Relaxed structures: R-3m La2GeI2(0001) on Fd-3m Si(111)

3 cells of La2GeI2(0001) on 4 of Si(111), with [1-100] along [10-1]; the film is strained by −0.9% and −0.9% in the plane and +1.0% along its normal. The learned potential PET-MAD placed the film on the substrate, for up to three pairs of terminations. DFT then relaxed up to 6 Å on each side of the interface, with the rest of the substrate held and the rest of the film rigid, and the same atoms of each slab alone.

The interface (9 Ge, 4 H, 18 I, 18 La and 64 Si atoms), relaxed in r2SCAN+rVV10:
113
Lattice="7.6806 0 0 -3.8403 6.6516 0 0 0 71.68" pbc="T T F"
H 0.012 0.006 7.5
H 3.852 0.006 7.5
H -1.909 3.332 7.5
H 1.932 3.332 7.5
Si 0.009 0.004 8.994
Si 3.849 0.004 8.994
Si -1.912 3.33 8.994
Si 1.929 3.33 8.994
Si 1.928 1.111 9.75
Si 5.768 1.111 9.75
Si 0.008 4.437 9.75
Si 3.848 4.437 9.75
Si 1.929 1.112 12.099
Si 5.77 1.112 12.099
Si 0.009 4.438 12.099
Si 3.85 4.438 12.099
Si 0.01 2.22 12.879
Si 3.85 2.22 12.879
Si -1.911 5.546 12.879
Si 1.93 5.546 12.879
Si 0 2.217 15.226
Si 3.84 2.217 15.226
Si -1.92 5.543 15.226
Si 1.92 5.543 15.226
Si 0 0 16.01
Si 3.84 0 16.01
Si -1.92 3.326 16.01
Si 1.92 3.326 16.01
Si 0 0 18.361
Si 3.84 0 18.361
Si -1.92 3.326 18.361
Si 1.92 3.326 18.361
Si 1.92 1.109 19.145
Si 5.76 1.109 19.145
Si 0 4.434 19.145
Si 3.84 4.434 19.145
Si 1.92 1.109 21.497
Si 5.76 1.109 21.497
Si 0 4.434 21.497
Si 3.84 4.434 21.497
Si 0 2.217 22.281
Si 3.84 2.217 22.281
Si -1.92 5.543 22.281
Si 1.92 5.543 22.281
Si 0 2.217 24.633
Si 3.84 2.217 24.633
Si -1.92 5.543 24.633
Si 1.92 5.543 24.633
Si 0 0 25.416
Si 3.84 0 25.416
Si -1.92 3.326 25.416
Si 1.92 3.326 25.416
Si -1.92 3.326 27.782
Si 1.921 3.328 27.775
Si 0.002 6.646 27.778
Si 3.838 6.649 27.774
Si 1.92 1.108 28.556
Si 5.76 1.112 28.559
Si -0.002 4.427 28.567
Si 3.845 4.432 28.559
Si 5.738 0.994 30.928
Si 0.096 4.507 30.939
Si 3.733 4.507 30.924
Si 1.917 1.106 30.951
Si -0.046 2.238 31.387
Si 3.857 2.255 31.426
Si -1.929 5.509 31.456
Si 1.921 5.551 32.001
I -0.479 1.306 34.679
I 3.359 3.377 34.723
I -0.62 5.685 34.727
La 2.031 1.239 36.824
La -1.804 3.453 36.821
La 2.034 5.673 36.75
Ge 4.603 1.223 38.478
Ge 0.761 3.47 38.478
Ge -3.105 5.67 38.478
La -0.526 1.237 40.172
La 3.314 3.455 40.172
La -0.526 5.672 40.172
I 2.032 1.236 42.257
I -1.808 3.453 42.257
I 2.032 5.67 42.257
I 4.595 1.239 45.638
I 0.755 3.456 45.638
I -3.085 5.674 45.638
La -0.526 1.239 47.722
La 3.314 3.456 47.722
La -0.526 5.673 47.722
Ge 2.034 1.239 49.409
Ge -1.807 3.456 49.409
Ge 2.034 5.673 49.409
La 4.594 1.237 51.098
La 0.754 3.455 51.098
La -3.087 5.672 51.098
I -0.528 1.236 53.184
I 3.312 3.453 53.184
I -0.528 5.67 53.184
I 2.035 1.239 56.565
I -1.805 3.456 56.565
I 2.035 5.674 56.565
La 4.594 1.239 58.649
La 0.754 3.456 58.649
La -3.087 5.673 58.649
Ge -0.53 1.241 60.347
Ge 3.311 3.458 60.347
Ge -0.53 5.676 60.347
La 2.033 1.239 62.031
La -1.807 3.456 62.031
La 2.033 5.673 62.031
I 4.592 1.242 64.125
I 0.751 3.459 64.125
I -3.089 5.676 64.125

The strained slab of R-3m La2GeI2(0001) alone (9 Ge, 18 I and 18 La atoms), relaxed in r2SCAN+rVV10:
45
Lattice="7.6806 0 0 -3.8403 6.6516 0 0 0 43.2" pbc="T T F"
I -0.519 1.235 6.889
I 3.321 3.451 6.889
I -0.521 5.667 6.887
La 2.042 1.233 8.979
La -1.799 3.45 8.979
La 2.04 5.669 8.979
Ge 4.596 1.233 10.663
Ge 0.756 3.449 10.664
Ge -3.084 5.668 10.664
La -0.52 1.234 12.36
La 3.321 3.451 12.36
La -0.52 5.668 12.36
I 2.039 1.233 14.445
I -1.802 3.45 14.445
I 2.039 5.667 14.445
I 4.602 1.236 17.826
I 0.762 3.453 17.826
I -3.079 5.67 17.826
La -0.52 1.235 19.911
La 3.32 3.453 19.911
La -0.52 5.67 19.911
Ge 2.04 1.235 21.597
Ge -1.8 3.453 21.597
Ge 2.04 5.67 21.597
La 4.601 1.234 23.287
La 0.76 3.451 23.287
La -3.08 5.668 23.287
I -0.521 1.233 25.372
I 3.319 3.45 25.372
I -0.522 5.667 25.372
I 2.042 1.236 28.753
I -1.799 3.453 28.753
I 2.042 5.67 28.753
La 4.6 1.235 30.837
La 0.76 3.453 30.837
La -3.08 5.67 30.837
Ge -0.523 1.238 32.535
Ge 3.317 3.455 32.535
Ge -0.523 5.672 32.535
La 2.04 1.236 34.219
La -1.801 3.453 34.219
La 2.04 5.67 34.219
I 4.598 1.239 36.313
I 0.758 3.456 36.313
I -3.082 5.673 36.313
